Relaxed surfaces of BiInO3 (R3c)

Miller indices refer to the conventional cell with roughly a = 5.8 Å, c = 14.5 Å. A slab's termination, or an adsorbate's site, needn't be the most stable one. Unless it was free, the lattice is the bulk crystal's, which may come from another functional.

A (01-12) slab (6 Bi, 6 In and 18 O atoms), relaxed in r2SCAN+rVV10 with the first 10 atoms held:
30
Lattice="5.8436 0 0 0 5.8797 0 0 0 24.9936" pbc="T T F"
O 5.297 2.218 11.375
O 3.468 5.158 11.375
Bi 0 0.032 11.688
Bi 2.922 2.972 11.688
O 1.582 1.189 12.844
O 1.34 4.129 12.844
In 0 2.628 13.507
In 2.922 5.568 13.507
O 4.808 0.646 13.619
O 3.957 3.586 13.619
O 0.765 2.164 7.384
O 2.156 5.103 7.384
Bi 2.783 2.925 7.552
Bi 0.138 5.865 7.552
O 4.065 1.383 8.761
O 4.7 4.323 8.761
In 5.808 2.621 9.344
In 2.957 5.561 9.344
O 0.929 0.519 9.531
O 1.993 3.459 9.531
O 0.537 2.239 15.516
O 2.384 5.179 15.516
Bi 5.816 0.071 15.834
Bi 2.949 3.011 15.834
O 4.273 1.207 17.112
O 4.493 4.146 17.112
In 0.085 2.657 17.575
In 2.836 5.596 17.575
O 1.039 0.743 17.746
O 1.883 3.682 17.746

A (11-20) slab (8 Bi, 8 In and 24 O atoms), relaxed in r2SCAN+rVV10:
40
Lattice="5.8797 0 0 0.072 8.2894 0 0 0 25.9049" pbc="T T F"
O 0.509 1.898 7.667
O 4.442 5.876 7.667
O 2.107 7.953 8.095
Bi 5.808 0.035 8.47
Bi 5.297 4.17 8.517
In 2.379 1.776 8.645
In 2.646 6.012 8.633
O 3.051 3.758 8.769
O 0.753 5.758 9.611
O 3.972 1.076 9.904
O 1.024 1.051 10.215
O 3.544 6.073 10.576
O 5.064 3.789 10.842
In 5.423 1.77 11.495
Bi 2.901 4.079 11.459
In 5.557 5.887 11.464
Bi 2.942 8.201 11.49
O 5.135 7.894 12.053
O 3.478 1.952 12.532
O 1.103 5.119 12.852
O 4.042 5.119 13.053
O 0.539 1.952 13.373
O 2.195 7.894 13.851
In 2.483 1.77 14.409
Bi 5.841 4.079 14.446
In 2.617 5.887 14.441
Bi 5.882 8.201 14.415
O 2.125 3.789 15.063
O 0.604 6.073 15.329
O 3.964 1.051 15.69
O 1.032 1.076 16.001
O 3.693 5.758 16.294
O 0.111 3.758 17.136
In 5.319 1.776 17.26
In 5.586 6.012 17.272
Bi 2.869 0.035 17.435
Bi 2.357 4.17 17.388
O 5.047 7.953 17.81
O 3.449 1.898 18.238
O 1.502 5.876 18.238

A (0001) slab (6 Bi, 6 In and 18 O atoms), relaxed in r2SCAN+rVV10 with the first 10 atoms held:
30
Lattice="5.8436 0 0 -2.9218 5.0607 0 0 0 28.1445" pbc="T T F"
In 0 3.374 12.045
O -0.547 1.511 12.895
O 1.886 3.832 12.895
O -1.34 4.778 12.895
Bi 2.922 1.687 13.691
In 0 0 14.453
O 3.957 0.458 15.302
O 1.34 1.405 15.302
O 3.468 3.198 15.302
Bi 0 3.374 16.099
In 0 0 7.831
O 1.933 0.285 8.135
O 4.631 1.532 8.135
O 2.202 3.244 8.135
Bi 0 3.374 8.886
In 2.922 1.687 9.464
O 1.064 2.083 10.548
O -1.65 3.097 10.548
O 0.585 4.941 10.548
Bi 0 0 11.225
In 2.922 1.687 16.829
O -0.927 1.985 17.738
O 1.666 3.266 17.738
O -0.74 4.871 17.738
Bi 0 0 18.668
In 0 3.374 19.238
O 3.875 0.036 20.11
O 1.016 1.687 20.11
O 3.875 3.337 20.11
Bi 2.922 1.687 21.003

A (02-21) slab (10 Bi, 10 In and 30 O atoms), relaxed in r2SCAN+rVV10 with the first 20 atoms held:
50
Lattice="5.8436 0 0 -2.9218 9.7775 0 0 0 26.2318" pbc="T T F"
O 2.375 0.926 11.004
Bi 0 1.741 10.969
O 1.886 5.779 11.211
O 4.262 3.279 11.525
In 0 4.863 11.515
Bi 0 8.856 12.215
O -2.375 8.041 12.25
O 1.035 3.116 12.457
O 4.504 0.617 12.771
In 2.922 2.201 12.762
O -0.547 5.378 13.497
Bi 2.922 6.193 13.461
O 1.886 0.453 13.703
O 1.34 7.732 14.017
In 2.922 9.315 14.008
O 3.468 2.716 14.743
Bi 0 3.531 14.707
O -1.886 7.568 14.95
O 1.582 5.069 15.263
In 0 6.653 15.254
Bi 2.698 9.61 7.318
O 0.594 8.87 7.413
O 1.351 1.538 7.634
O -1.236 4.575 7.695
In -0.008 3.042 7.937
Bi 0.111 6.957 8.409
O 4.603 1.341 8.486
O 2.178 6.318 8.527
In 2.707 0.422 8.931
O -2.057 8.875 8.988
Bi 3.123 4.542 9.43
O 0.62 3.521 9.854
O 0.783 8.349 10.001
O -1.331 6.041 10.258
In 2.786 7.531 10.314
Bi 2.895 0.966 15.967
O 2.406 9.706 16.024
O -0.953 4.93 16.245
O 1.343 2.441 16.627
In 2.975 4.065 16.615
O 0.608 7.283 17.193
Bi 2.922 7.929 17.208
O 3.999 2.265 17.392
In -0.061 1.269 17.68
O -1.324 9.638 17.885
O 2.407 5.32 18.184
Bi 0.341 5.389 18.443
O 2.01 9.372 18.708
In 0.125 8.634 18.895
O -0.034 6.893 19.853
